Relaxed structures from a DFT study of the aqueous cleavage of the Si-Ge bond of SiH2(GeH3)-GeH3 (a cluster model of SiGe) by water (helped by ethylenediamine); 3 further explicit waters

They can include metastable forms and fragments. Learned potentials proposed many of the starting structures.

The reactants' complex (2 C, 2 Ge, 24 H, 2 N, 4 O and 1 Si atoms, singlet), relaxed in B3LYP-D4 in a continuum of water:
35
pbc="F F F"
Ge -2.117 1.759 1.752
Si -2.098 -0.634 1.679
Ge -0.405 -1.527 3.108
O -0.126 -3.361 -0.709
N 2.154 -0.03 -0.873
C 1.266 0.888 -0.148
C 1.183 2.304 -0.713
N 0.63 2.324 -2.077
O -1.672 0.882 -2.306
O -0.457 -1.573 -2.86
O 2.192 -2.433 0.37
H -0.715 2.31 2.074
H -3.087 2.253 2.846
H -2.57 2.356 0.403
H -3.428 -1.155 2.098
H -1.855 -1.091 0.286
H -0.267 -3.054 2.934
H 0.961 -0.882 2.795
H -0.74 -1.238 4.586
H 0.697 -3.047 -0.249
H -0.832 -3.253 -0.055
H 3.088 0.374 -0.971
H 1.806 -0.203 -1.819
H 1.609 0.951 0.897
H 0.262 0.438 -0.127
H 0.518 2.896 -0.066
H 2.185 2.772 -0.667
H 0.488 3.288 -2.382
H 1.296 1.92 -2.739
H -0.837 1.446 -2.203
H -2.144 0.984 -1.466
H -0.385 -2.144 -2.064
H -0.918 -0.754 -2.57
H 2.102 -2.245 1.317
H 2.215 -1.52 -0.078

The products' complex (2 C, 2 Ge, 24 H, 2 N, 4 O and 1 Si atoms, singlet), relaxed in B3LYP-D4 in a continuum of water:
35
pbc="F F F"
Ge -0.712 -2.953 -0.066
Si 1.032 -1.95 1.259
Ge -2.87 -0.223 2.333
O 1.147 -0.359 1.024
N 1.619 -0.51 -2.624
C 0.648 0.501 -3.06
C 0.321 1.527 -1.985
N -0.359 0.941 -0.798
O 0.49 1.446 2.798
O 3.285 0.327 -0.518
O -1.035 2.949 1.119
H -2.119 -2.843 0.568
H -0.818 -2.296 -1.465
H -0.466 -4.463 -0.314
H 2.291 -2.672 0.888
H 0.762 -2.317 2.685
H -3.191 1.089 3.072
H -1.63 -0.875 2.964
H -2.608 0.074 0.85
H -1.164 0.365 -1.069
H -4.069 -1.181 2.455
H 1.147 -1.259 -2.112
H 2.04 -0.958 -3.439
H 1.082 1.057 -3.905
H -0.294 0.049 -3.425
H -0.35 2.288 -2.406
H 1.229 2.026 -1.622
H -0.711 1.701 -0.176
H 0.278 0.353 -0.173
H -0.08 1.013 3.45
H 0.748 0.714 2.151
H 2.818 0.074 -1.358
H 2.585 0.119 0.152
H -0.561 3.776 0.947
H -0.486 2.472 1.797

An intermediate (2 C, 2 Ge, 24 H, 2 N, 4 O and 1 Si atoms, singlet), relaxed in B3LYP-D4 in a continuum of water:
35
pbc="F F F"
Ge -0.989 0.526 -3.031
Si 0.265 -1.134 -1.864
Ge 2.448 0.617 -2.217
O -1.029 -2.261 -1.39
N -1.249 0.315 1.713
C -0.671 1.557 1.122
C 0.531 2.077 1.897
N 1.699 1.194 1.758
O -0.542 -3.333 1.146
O -2.998 -0.883 -0.111
O 1.106 -1.377 2.383
H -0.468 0.699 -4.478
H -0.873 1.911 -2.352
H -2.511 0.222 -3.145
H 0.651 -0.88 -0.459
H 1.073 -2.07 -2.683
H 3.008 1.303 -3.538
H 2.449 1.911 -1.287
H 3.821 -0.004 -1.698
H -3.335 -0.245 -0.759
H -1.379 -2.829 -2.095
H -1.703 0.51 2.613
H -0.527 -0.408 1.889
H -1.469 2.311 1.105
H -0.395 1.328 0.085
H 0.276 2.16 2.966
H 0.734 3.099 1.532
H 2.046 1.231 0.795
H 2.461 1.537 2.347
H -0.725 -3.008 0.236
H 0.035 -2.646 1.541
H -2.339 -1.428 -0.615
H -1.966 -0.106 1.068
H 1.421 -0.433 2.18
H 1.145 -1.463 3.347

An intermediate (2 C, 2 Ge, 24 H, 2 N, 4 O and 1 Si atoms, singlet), relaxed in B3LYP-D4 in a continuum of water:
35
pbc="F F F"
Ge 2.782 1.795 -2.285
Si 1.891 2.645 -0.231
Ge -3.358 -0.575 1.315
O -1.673 -3.404 0.432
N -0.44 -0.159 -1.072
C 0.454 -1.273 -1.431
C 1.438 -1.639 -0.331
N 0.767 -2.059 0.935
O -1.889 3.037 0.795
O 0.544 1.811 0.231
O 0.118 0.236 2.434
H 3.451 0.418 -2.098
H 1.672 1.637 -3.347
H 3.845 2.761 -2.855
H 2.926 2.56 0.836
H 1.55 4.084 -0.401
H -4.82 -0.496 1.959
H -3.506 0.81 0.516
H -2.645 0.113 2.582
H 0.457 -1.231 1.502
H -2.24 -2.607 0.618
H -0.897 0.198 -1.914
H -1.201 -0.485 -0.464
H 1.05 -0.97 -2.303
H -0.125 -2.166 -1.723
H 2.056 -2.479 -0.676
H 2.103 -0.799 -0.088
H 1.414 -2.592 1.527
H -2.492 2.27 0.806
H -1.01 2.641 0.602
H -1.765 -3.549 -0.523
H -0.073 -2.66 0.753
H 0.171 0.986 -0.361
H -0.853 0.239 2.532
H 0.298 0.903 1.729
